Relaxed structures: Fd-3m ZrMo2(100) on P-43m Cu3VSe4(100)

2 cells of ZrMo2(100) on 2 of Cu3VSe4(100), with [010] along [011]; the film is strained by +3.4% and +3.4% in the plane and −3.2% along its normal. The learned potential PET-MAD placed the film on the substrate, for up to three pairs of terminations. DFT then relaxed up to 6 Å on each side of the interface, with the rest of the substrate held and the rest of the film rigid, and the same atoms of each slab alone.

The interface (24 Cu, 28 Mo, 32 Se, 8 V and 14 Zr atoms), relaxed in r2SCAN+rVV10:
106
Lattice="5.5464 5.5464 0 -5.5464 5.5464 0 0 0 48" pbc="T T F"
Cu 2.764 2.769 7.387
Se 1.376 1.379 8.535
Se -1.466 4.08 8.48
Se 1.457 7.002 8.477
Se -1.387 9.703 8.535
V 2.77 8.315 9.843
Cu -0.022 2.81 9.871
V 2.768 2.768 9.93
Cu -2.738 5.523 9.868
Cu 2.727 5.563 9.87
Cu 0.015 8.27 9.869
Se 1.412 4.126 11.246
Se -1.422 6.956 11.245
Se 4.125 6.958 11.225
Se 1.412 9.669 11.223
Cu -2.773 2.773 12.652
Cu 2.773 2.773 12.652
Se 1.415 1.415 14.067
Se -1.415 4.131 14.067
Se 4.131 4.131 14.067
Se 1.415 6.962 14.067
V -2.773 2.773 15.425
Cu 0 2.773 15.425
V 2.773 2.773 15.425
Cu -2.773 5.546 15.425
Cu 2.773 5.546 15.425
Cu 0 8.32 15.425
Se -1.415 1.415 16.783
Se -4.131 4.131 16.783
Se 1.415 4.131 16.783
Se -1.415 6.962 16.783
Cu -2.773 2.773 18.198
Cu 2.773 2.773 18.198
Se 1.415 1.415 19.614
Se -1.415 4.131 19.614
Se 4.131 4.131 19.614
Se 1.415 6.962 19.614
V -2.773 2.773 20.971
Cu 0 2.773 20.971
V 2.773 2.773 20.971
Cu -2.773 5.546 20.971
Cu 2.773 5.546 20.971
Cu 0 8.32 20.971
Se -1.415 1.415 22.329
Se -4.131 4.131 22.329
Se 1.415 4.131 22.329
Se -1.415 6.962 22.329
Cu -2.797 8.281 23.733
Cu 2.746 8.287 23.715
Se 4.1 4.18 25.066
Se 1.304 6.886 25.06
Se 1.322 1.499 25.169
Se -1.602 4.226 25.241
Cu -3.621 5.062 26.331
Cu 2.593 5.433 26.413
V 2.714 8.168 26.399
Cu 0.171 8.665 26.397
Cu -0.04 2.931 26.491
V -2.714 8.363 26.523
Se 4.112 6.854 27.72
Se -1.087 7.088 27.774
Se 1.464 3.934 28.214
Cu 1.566 9.045 28.338
Se -4.078 5.83 28.604
Zr 4.287 4.433 28.94
Zr -1.315 4.663 29.049
Mo -2.703 7.6 29.799
Mo 0.018 1.975 29.924
Mo 2.824 7.426 29.888
Mo 0.228 7.435 29.992
Zr 1.511 4.713 30.855
Zr -4.042 4.616 30.967
Mo -1.283 3.292 31.695
Mo 4.256 6.03 31.707
Mo -1.277 6.078 31.716
Mo -1.278 8.805 31.684
Zr 1.483 1.919 32.608
Zr 1.503 7.437 32.671
Mo 0.119 4.673 33.54
Mo 2.876 4.678 33.524
Mo -2.626 4.68 33.559
Mo 0.088 10.228 33.56
Zr -1.279 1.908 34.443
Zr -1.279 7.454 34.443
Mo 1.496 3.294 35.359
Mo -4.053 6.066 35.36
Mo 1.494 6.066 35.36
Mo 1.496 8.841 35.359
Zr -1.278 4.682 36.285
Zr 4.269 4.682 36.285
Mo 0.11 1.909 37.22
Mo -2.66 7.454 37.219
Mo 0.11 7.455 37.22
Mo 2.886 7.454 37.219
Zr -4.049 4.679 38.045
Zr 1.498 4.679 38.045
Mo -1.273 3.285 39.041
Mo -1.277 6.069 39.044
Mo 4.27 6.069 39.044
Mo -1.273 8.832 39.041
Zr 1.503 1.91 39.858
Zr 1.503 7.457 39.858
Mo 0.346 4.686 40.647
Mo 0.346 10.233 40.647
Mo -2.885 4.683 40.657
Mo 2.661 4.683 40.657

The strained slab of Fd-3m ZrMo2(100) alone (28 Mo and 14 Zr atoms), relaxed in r2SCAN+rVV10:
42
Lattice="5.5464 5.5464 0 -5.5464 5.5464 0 0 0 25.6" pbc="T T F"
Zr 4.258 4.532 7.099
Zr -1.288 4.826 7.102
Mo -0.014 1.901 7.831
Mo 2.949 7.447 7.82
Mo -2.81 7.452 7.963
Mo 0.263 7.453 7.952
Zr -4.062 4.675 8.704
Zr 1.484 4.673 8.704
Mo -1.285 6.088 9.525
Mo -1.284 8.807 9.522
Mo -1.29 3.311 9.571
Mo 4.256 6.037 9.571
Zr 1.464 1.901 10.468
Zr 1.511 7.447 10.474
Mo -2.664 4.669 11.384
Mo 0.089 4.671 11.384
Mo 2.884 4.678 11.384
Mo 0.087 10.222 11.384
Zr -1.286 1.9 12.274
Zr -1.287 7.446 12.274
Mo 1.488 3.287 13.19
Mo -4.061 6.058 13.191
Mo 1.486 6.058 13.191
Mo 1.488 8.833 13.19
Zr -1.286 4.674 14.117
Zr 4.261 4.674 14.117
Mo 0.102 1.901 15.051
Mo -2.668 7.446 15.051
Mo 0.102 7.447 15.051
Mo 2.878 7.446 15.051
Zr -4.057 4.671 15.876
Zr 1.49 4.671 15.876
Mo -1.281 3.277 16.873
Mo -1.285 6.062 16.875
Mo 4.262 6.062 16.875
Mo -1.281 8.824 16.873
Zr 1.495 1.902 17.69
Zr 1.495 7.449 17.69
Mo -2.893 4.675 18.488
Mo 0.338 4.678 18.478
Mo 2.653 4.675 18.488
Mo 0.338 10.225 18.478

The interface (24 Cu, 28 Mo, 32 Se, 8 V and 14 Zr atoms), relaxed in r2SCAN+rVV10:
106
Lattice="5.5464 5.5464 0 -5.5464 5.5464 0 0 0 48" pbc="T T F"
Cu 2.764 2.769 7.354
Se -1.466 4.08 8.447
Se 1.457 7.002 8.444
Se 1.376 1.379 8.502
Se -1.387 9.703 8.502
Cu -0.022 2.81 9.838
Cu -2.738 5.523 9.835
Cu 2.727 5.563 9.837
Cu 0.015 8.27 9.836
V 2.77 8.315 9.81
V 2.768 2.768 9.897
Se 1.412 4.126 11.213
Se -1.422 6.956 11.212
Se 4.125 6.958 11.191
Se 1.412 9.669 11.191
Cu -2.773 2.773 12.619
Cu 2.773 2.773 12.619
Se 1.415 1.415 14.034
Se -1.415 4.131 14.034
Se 4.131 4.131 14.034
Se 1.415 6.962 14.034
V -2.773 2.773 15.392
Cu 0 2.773 15.392
V 2.773 2.773 15.392
Cu -2.773 5.546 15.392
Cu 2.773 5.546 15.392
Cu 0 8.32 15.392
Se -1.415 1.415 16.75
Se -4.131 4.131 16.75
Se 1.415 4.131 16.75
Se -1.415 6.962 16.75
Cu -2.773 2.773 18.165
Cu 2.773 2.773 18.165
Se 1.415 1.415 19.581
Se -1.415 4.131 19.581
Se 4.131 4.131 19.581
Se 1.415 6.962 19.581
V -2.773 2.773 20.939
Cu 0 2.773 20.939
V 2.773 2.773 20.939
Cu -2.773 5.546 20.939
Cu 2.773 5.546 20.939
Cu 0 8.32 20.939
Se -1.415 1.415 22.296
Se -4.131 4.131 22.296
Se 1.415 4.131 22.296
Se -1.415 6.962 22.296
Cu -2.75 2.763 23.671
Cu 2.729 2.763 23.758
Se 1.398 6.893 24.926
Se -1.398 4.137 25.026
Se 3.882 4.277 25.182
Se 1.19 1.717 25.26
Cu -0.144 8.247 26.006
Cu -2.869 5.644 26.06
V 2.796 8.231 26.388
V 2.756 2.849 26.667
Cu 0.221 3.609 26.671
Cu 1.951 5.446 26.727
Se 1.249 9.764 27.318
Se -1.286 6.704 27.544
Se 4.15 6.602 27.573
Cu 1.406 7.704 28.742
Se 1.37 2.706 28.813
Mo 0.06 5.095 29.027
Mo 2.772 5.064 29.131
Mo -2.62 4.797 29.205
Mo -0.161 10.458 29.282
Zr -1.386 2.34 29.974
Zr -1.418 7.869 30.022
Mo -4.155 6.431 30.913
Mo 1.381 9.25 30.946
Mo 1.372 6.453 30.972
Mo 1.359 3.715 31.118
Zr -1.396 5.091 31.846
Zr 4.119 5.101 31.881
Mo -0.037 2.307 32.776
Mo -2.783 7.847 32.778
Mo -0.014 7.857 32.777
Mo 2.747 7.853 32.775
Zr -4.18 5.102 33.698
Zr 1.355 5.109 33.738
Mo -1.418 3.7 34.593
Mo -1.415 6.474 34.592
Mo 4.131 6.474 34.592
Mo -1.417 9.246 34.593
Zr 1.356 2.316 35.512
Zr 1.356 7.863 35.512
Mo -2.804 5.091 36.432
Mo -0.026 5.089 36.429
Mo 2.743 5.091 36.432
Mo -0.026 10.636 36.429
Zr -1.417 2.316 37.303
Zr -1.417 7.862 37.303
Mo 1.361 3.701 38.244
Mo -4.185 6.476 38.243
Mo 1.362 6.476 38.243
Mo 1.361 9.248 38.244
Zr -1.408 5.089 39.12
Zr 4.139 5.089 39.12
Mo -0.086 2.319 39.899
Mo -2.723 7.876 39.903
Mo -0.086 7.866 39.899
Mo 2.824 7.876 39.903
Zr -4.184 5.098 40.633
Zr 1.363 5.098 40.633

The strained slab of Fd-3m ZrMo2(100) alone (28 Mo and 14 Zr atoms), relaxed in r2SCAN+rVV10:
42
Lattice="5.5464 5.5464 0 -5.5464 5.5464 0 0 0 25.6" pbc="T T F"
Mo -2.512 5.061 7.15
Mo -0.272 5.064 7.093
Mo 3.036 5.064 7.149
Mo -0.271 10.607 7.094
Zr -1.407 2.289 7.891
Zr -1.409 7.835 7.891
Mo 1.354 3.666 8.77
Mo -4.192 6.456 8.769
Mo 1.354 6.452 8.769
Mo 1.354 9.214 8.771
Zr -1.421 5.061 9.767
Zr 4.126 5.061 9.767
Mo -0.034 2.288 10.6
Mo -2.799 7.834 10.6
Mo -0.033 7.834 10.599
Mo 2.746 7.834 10.599
Zr -4.187 5.061 11.549
Zr 1.36 5.061 11.549
Mo -1.417 3.673 12.427
Mo -1.415 6.448 12.426
Mo 4.132 6.448 12.426
Mo -1.417 9.22 12.427
Zr 1.356 2.29 13.346
Zr 1.356 7.836 13.346
Mo -2.804 5.065 14.266
Mo -0.026 5.063 14.263
Mo 2.743 5.064 14.266
Mo -0.026 10.609 14.263
Zr -1.417 2.289 15.137
Zr -1.417 7.835 15.137
Mo 1.361 3.675 16.078
Mo -4.184 6.449 16.077
Mo 1.362 6.45 16.077
Mo 1.361 9.221 16.078
Zr -1.408 5.062 16.954
Zr 4.139 5.062 16.954
Mo -0.086 2.293 17.733
Mo -2.723 7.85 17.737
Mo -0.086 7.839 17.733
Mo 2.824 7.85 17.737
Zr -4.183 5.071 18.467
Zr 1.363 5.071 18.467
